Relaxed crystal structures

Ni5Pd6S2 (I-4m2), relaxed in r2SCAN:
{"group": "I-4m2", "cell": {"a": 3.743, "c": 25.606}, "sites": [["Pd", "4f", 0, 0.5, 0.0001], ["Pd", "4e", 0, 0, 0.0811], ["Pd", "4e", 0, 0, 0.4175], ["Ni", "4f", 0, 0.5, 0.1545], ["Ni", "4f", 0, 0.5, 0.8445], ["S", "4e", 0, 0, 0.2981], ["Ni", "2c", 0, 0.5, 0.25]]}
